Relaxed surfaces of Mn3FeAl4 (P4/mmm)

Miller indices refer to the conventional cell with roughly a = 2.8 Å, c = 12.9 Å. A slab's termination, or an adsorbate's site, needn't be the most stable one. Unless it was free, the lattice is the bulk crystal's, which may come from another functional.

A (001) slab (4 Al, 1 Fe and 3 Mn atoms, net moment 1.3 μB), relaxed in r2SCAN with the first 3 atoms held:
8
Lattice="2.7536 0 0 0 2.7536 0 0 0 26.8469" pbc="T T F"
Mn 0 0 12.458
Al 1.377 1.377 14.267
Mn 0 0 16.082
Al 1.377 1.377 7.271
Fe 0 0 8.949
Al 1.377 1.377 10.681
Al 1.377 1.377 17.869
Mn 0 0 19.675
